Relaxed surfaces of Nb3N7Zr6C2 (P-6m2)

Miller indices refer to the conventional cell with roughly a = 3.2 Å, c = 24.3 Å. A slab's termination, or an adsorbate's site, needn't be the most stable one. Unless it was free, the lattice is the bulk crystal's, which may come from another functional.

A (10-10) slab (8 C, 28 N, 12 Nb and 24 Zr atoms), relaxed in r2SCAN with the first 36 atoms held:
72
Lattice="3.165 0 0 0 24.4445 0 0 0 26.8776" pbc="T T F"
N 0 1.328 11.155
Zr 0 5.37 11.155
C 0 9.509 11.155
N 0 12.222 11.155
C 0 14.935 11.155
Zr 0 19.075 11.155
N 0 23.116 11.155
Zr 1.583 2.739 12.068
Zr 1.583 8.182 12.068
Zr 1.583 16.262 12.068
Zr 1.583 21.705 12.068
Nb 0 0 12.982
N 0 3.957 12.982
N 0 6.779 12.982
Nb 0 10.781 12.982
Nb 0 13.663 12.982
N 0 17.665 12.982
N 0 20.487 12.982
N 1.583 1.328 13.896
Zr 1.583 5.37 13.896
C 1.583 9.509 13.896
N 1.583 12.222 13.896
C 1.583 14.935 13.896
Zr 1.583 19.075 13.896
N 1.583 23.116 13.896
Zr 0 2.739 14.809
Zr 0 8.182 14.809
Zr 0 16.262 14.809
Zr 0 21.705 14.809
Nb 1.583 0 15.723
N 1.583 3.957 15.723
N 1.583 6.779 15.723
Nb 1.583 10.781 15.723
Nb 1.583 13.663 15.723
N 1.583 17.665 15.723
N 1.583 20.487 15.723
Nb 0 0 7.837
Nb 0 10.796 7.816
Nb 0 13.649 7.816
C 1.583 9.468 8.351
C 1.583 14.976 8.351
N 1.583 1.34 8.48
N 1.583 23.105 8.48
N 1.583 12.222 8.624
Zr 0 2.619 9.392
Zr 0 8.18 9.369
Zr 0 16.265 9.369
Zr 0 21.826 9.392
N 1.583 3.923 10.19
N 1.583 20.521 10.19
Nb 1.583 0 10.327
N 1.583 6.817 10.279
Nb 1.583 10.793 10.282
Nb 1.583 13.651 10.282
N 1.583 17.627 10.279
N 0 12.222 16.21
N 0 1.366 16.593
Zr 0 5.363 16.636
Zr 0 19.081 16.636
N 0 23.079 16.593
C 0 9.449 16.713
C 0 14.995 16.713
Zr 1.583 2.719 17.515
Zr 1.583 8.082 17.523
Zr 1.583 16.362 17.523
Zr 1.583 21.725 17.515
N 0 6.76 18.528
N 0 17.685 18.528
N 0 3.903 18.551
N 0 20.542 18.551
Zr 1.583 5.333 19.215
Zr 1.583 19.111 19.215

A (10-11) slab (8 C, 28 N, 12 Nb and 24 Zr atoms), relaxed in r2SCAN with the first 31 atoms held:
72
Lattice="3.165 0 0 1.5825 24.5977 0 0 0 27.8592" pbc="T T F"
C 3.165 14.435 11.595
Nb 1.583 23.987 11.746
Zr 1.583 7.622 11.75
Zr 3.165 18.549 12.056
N 3.165 3.322 12.187
N 3.165 6.126 12.502
N 3.165 22.565 12.506
Zr 1.583 15.652 12.651
N 1.583 0.607 12.802
Nb 3.165 10.103 12.948
Zr 1.583 4.624 13.253
Nb 3.165 12.967 13.269
Zr 1.583 21.061 13.257
C 1.583 8.737 13.714
N 3.165 16.944 13.715
Zr 3.165 1.908 13.868
N 1.583 11.433 14.016
N 3.165 19.749 14.029
C 1.583 14.13 14.319
Zr 3.165 7.317 14.474
Nb 3.165 23.681 14.47
Zr 1.583 18.243 14.78
N 1.583 3.016 14.911
N 1.583 5.821 15.226
N 1.583 22.259 15.23
Zr 3.165 15.346 15.375
N 3.165 0.302 15.526
Nb 1.583 9.798 15.672
Zr 3.165 4.318 15.977
Nb 1.583 12.662 15.993
Zr 3.165 20.756 15.981
Nb 3.165 10.702 7.829
C 1.583 9.323 8.183
Nb 3.165 13.517 8.154
N 1.583 12.018 8.808
C 1.583 14.781 8.825
Zr 3.165 7.912 9.033
Nb 3.165 24.232 9.314
N 1.583 6.423 9.74
N 1.583 22.829 9.81
Zr 3.165 15.951 9.969
N 3.165 0.891 10.119
Nb 1.583 10.401 10.274
Zr 3.165 5.059 10.557
Nb 1.583 13.246 10.608
Zr 3.165 21.474 10.611
Zr 1.583 2.204 11.025
C 3.165 8.997 10.96
N 1.583 17.205 11.022
N 1.583 20.093 11.261
N 3.165 11.714 11.371
N 3.165 11.168 16.312
C 3.165 8.349 16.513
N 1.583 16.592 16.495
Zr 1.583 1.538 16.589
N 1.583 19.451 16.822
C 3.165 13.865 17.126
Zr 1.583 6.901 17.169
Nb 1.583 23.354 17.187
Zr 3.165 17.928 17.528
N 3.165 2.674 17.69
N 3.165 21.912 17.907
N 3.165 5.484 18.068
Zr 1.583 15.12 18.105
N 1.583 0.01 18.192
Zr 1.583 3.987 18.641
Zr 1.583 20.475 18.702
N 3.165 16.329 19.252
Zr 3.165 1.323 19.35
N 3.165 19.174 19.589
N 1.583 2.414 20.085
Zr 1.583 17.673 20.09

A (20-21) slab (16 C, 56 N, 24 Nb and 48 Zr atoms), relaxed in r2SCAN with the first 69 atoms held:
144
Lattice="3.165 0 0 1.5825 48.9657 0 0 0 28.6916" pbc="T T F"
N 3.165 22.875 11.839
Nb 1.583 37.895 11.766
Zr 1.583 7.914 11.916
N 3.165 25.528 11.988
N 1.583 41.89 11.99
N 1.583 44.708 12.148
Zr 3.165 29.563 12.214
Zr 1.583 15.981 12.368
C 3.165 33.696 12.446
Nb 1.583 48.659 12.37
N 3.165 3.644 12.591
N 3.165 36.405 12.598
N 3.165 6.462 12.749
Zr 1.583 21.415 12.673
C 3.165 39.114 12.75
Nb 3.165 10.457 12.973
Zr 1.583 26.885 12.979
Zr 3.165 43.246 12.982
Nb 3.165 13.335 13.135
N 3.165 47.281 13.208
Zr 1.583 32.32 13.284
N 1.583 0.968 13.356
N 3.165 17.331 13.359
N 3.165 20.148 13.517
Zr 1.583 5.003 13.583
Nb 3.165 24.099 13.738
Zr 1.583 40.387 13.736
C 1.583 9.136 13.814
N 1.583 11.845 13.966
N 3.165 28.05 13.96
Zr 1.583 45.822 14.041
C 1.583 14.554 14.118
N 3.165 30.868 14.118
Zr 3.165 2.326 14.348
Zr 1.583 18.687 14.35
Nb 3.165 34.863 14.342
Nb 3.165 37.741 14.503
N 1.583 22.722 14.576
Zr 3.165 7.76 14.652
N 1.583 25.374 14.725
N 3.165 41.737 14.727
N 3.165 44.555 14.885
Zr 1.583 29.41 14.951
Zr 3.165 15.828 15.105
Nb 3.165 48.505 15.107
C 1.583 33.542 15.183
N 1.583 3.491 15.328
N 1.583 36.251 15.335
Zr 3.165 21.262 15.409
N 1.583 6.308 15.486
C 1.583 38.96 15.487
Nb 1.583 10.304 15.71
Zr 3.165 26.732 15.716
Zr 1.583 43.093 15.718
Nb 1.583 13.182 15.871
N 1.583 47.128 15.944
Zr 3.165 32.166 16.021
N 3.165 0.815 16.093
N 1.583 17.177 16.095
Zr 3.165 4.85 16.319
N 1.583 19.995 16.253
Nb 1.583 23.946 16.475
Zr 3.165 40.234 16.473
C 3.165 8.983 16.551
N 3.165 11.692 16.703
N 1.583 27.897 16.696
Zr 3.165 45.668 16.778
C 3.165 14.401 16.855
N 1.583 30.714 16.854
Nb 3.165 10.761 7.828
Nb 3.165 13.584 7.985
C 1.583 9.405 8.259
C 1.583 14.885 8.572
Nb 3.165 24.402 8.6
N 1.583 12.133 8.731
Zr 3.165 8.049 9.187
N 1.583 23.028 9.164
Nb 3.165 35.171 9.18
N 1.583 25.699 9.319
Nb 3.165 38.031 9.321
Zr 3.165 16.119 9.639
C 1.583 33.816 9.644
C 1.583 39.326 9.935
Nb 3.165 48.749 9.933
N 1.583 6.599 9.978
Zr 3.165 21.698 9.999
N 1.583 36.551 10.055
Nb 1.583 10.607 10.286
Zr 3.165 26.921 10.303
Nb 1.583 13.47 10.454
N 1.583 47.376 10.512
N 1.583 17.442 10.597
Zr 3.165 32.472 10.588
N 3.165 1.092 10.659
N 1.583 20.331 10.686
Zr 3.165 5.285 10.866
C 3.165 9.243 11.049
Zr 3.165 40.557 11.036
Nb 1.583 24.252 11.088
N 1.583 28.178 11.172
N 3.165 11.987 11.303
C 3.165 14.745 11.36
N 1.583 31.061 11.421
Zr 3.165 46.069 11.389
Zr 1.583 2.46 11.492
Zr 3.165 18.83 11.477
Nb 1.583 35.033 11.647
Zr 1.583 2.113 17.085
Zr 3.165 18.529 17.083
Nb 1.583 34.731 17.068
Nb 1.583 37.56 17.224
Zr 1.583 7.534 17.342
N 3.165 22.528 17.269
N 3.165 25.259 17.42
N 1.583 41.534 17.522
N 3.165 36.118 17.637
Zr 3.165 29.252 17.687
N 1.583 44.411 17.689
Zr 1.583 15.74 17.795
Nb 1.583 48.334 17.839
C 3.165 33.33 17.989
N 3.165 3.318 18.118
Zr 1.583 21.117 18.115
N 3.165 6.162 18.321
C 3.165 38.844 18.297
Zr 1.583 26.561 18.417
Zr 3.165 42.926 18.478
N 3.165 46.932 18.638
Zr 1.583 31.923 18.723
N 1.583 0.68 18.771
N 3.165 17.004 18.876
Zr 1.583 4.697 18.985
N 3.165 19.868 19.078
Zr 1.583 40.145 19.208
N 3.165 27.687 19.516
Zr 1.583 45.534 19.508
Zr 1.583 18.39 19.647
N 3.165 30.543 19.652
Zr 3.165 2.072 19.853
Zr 1.583 29.079 20.258
N 3.165 41.422 20.285
N 1.583 3.204 20.521
N 3.165 44.283 20.466
Zr 1.583 42.811 21.048

A (10-12) slab (8 C, 28 N, 12 Nb and 24 Zr atoms), relaxed in r2SCAN with the first 30 atoms held:
72
Lattice="3.165 0 0 0 25.0516 0 0 0 28.4046" pbc="T T F"
N 0 5.415 11.973
C 0 13.774 11.975
N 1.583 19.391 12.299
Zr 1.583 3.84 12.557
Nb 0 9.32 12.849
Zr 0 1.073 12.872
Zr 0 17.813 12.881
Zr 1.583 14.868 13.157
Nb 1.583 23.252 13.164
C 1.583 7.879 13.462
Nb 0 12.133 13.48
N 0 21.756 13.765
N 1.583 2.062 14.03
Zr 0 6.384 14.063
N 1.583 10.526 14.056
Zr 1.583 20.179 14.348
N 0 24.348 14.347
N 0 16.038 14.356
N 1.583 4.815 14.648
C 1.583 13.174 14.65
N 0 18.791 14.973
Zr 0 3.24 15.231
Zr 1.583 0.474 15.547
Nb 1.583 8.72 15.524
Zr 1.583 17.213 15.555
Zr 0 14.269 15.832
Nb 0 22.652 15.839
C 0 7.279 16.137
Nb 1.583 11.533 16.154
N 1.583 21.156 16.44
Nb 0 10.452 7.834
C 1.583 9.043 8.043
Nb 0 13.219 8.456
Zr 0 7.549 8.738
N 1.583 11.658 8.947
N 1.583 5.983 9.267
C 1.583 14.405 9.257
Zr 0 4.529 9.895
Zr 1.583 1.606 10.176
Nb 1.583 9.892 10.231
Zr 0 15.45 10.522
C 0 8.417 10.767
Nb 0 23.854 10.761
Nb 1.583 12.691 10.866
N 1.583 22.34 11.069
N 0 2.653 11.323
Zr 1.583 6.951 11.414
N 0 11.087 11.458
N 1.583 16.584 11.7
Zr 0 20.926 11.757
N 1.583 24.977 11.766
N 0 10.043 16.318
N 0 1.463 16.734
Zr 1.583 5.711 16.67
Zr 0 19.652 17.048
N 1.583 23.795 17.002
N 1.583 15.385 17.081
N 0 4.235 17.413
C 0 12.61 17.411
N 1.583 18.204 17.709
Zr 1.583 2.681 17.835
Zr 0 16.6 18.243
Zr 1.583 13.742 18.519
Nb 1.583 22.12 18.454
Zr 0 24.991 18.513
N 0 20.44 19.067
N 1.583 1.093 19.154
N 0 23.066 19.305
Zr 1.583 18.983 19.692
N 0 14.813 19.789
N 0 17.598 20.432
Zr 1.583 16.046 20.763
